Relaxed crystal structures

Pt2Cd (Fd-3m), relaxed in r2SCAN+rVV10:
{"group": "Fd-3m", "origin": 2, "cell": {"a": 7.478}, "sites": [["Cd", "8a", 0.125, 0.125, 0.125], ["Pt", "16d", 0.5, 0.5, 0.5]]}

Ca3Pt8Hg (R3m), relaxed in r2SCAN+rVV10:
{"group": "R3m", "cell": {"a": 5.358, "c": 26.344}, "sites": [["Ca", "3a", 0, 0, 0], ["Ca", "3a", 0, 0, 0.129], ["Ca", "3a", 0, 0, 0.5095], ["Pt", "3a", 0, 0, 0.3164], ["Pt", "3a", 0, 0, 0.8167], ["Pt", "9b", 0.1672, 0.8328, 0.4004], ["Pt", "9b", 0.1668, 0.8332, 0.8997], ["Hg", "3a", 0, 0, 0.6305]]}

NaNdPt4 (F-43m), relaxed in r2SCAN+rVV10:
{"group": "F-43m", "cell": {"a": 7.6}, "sites": [["Na", "4a", 0, 0, 0], ["Nd", "4c", 0.25, 0.25, 0.25], ["Pt", "16e", 0.6255, 0.6255, 0.6255]]}
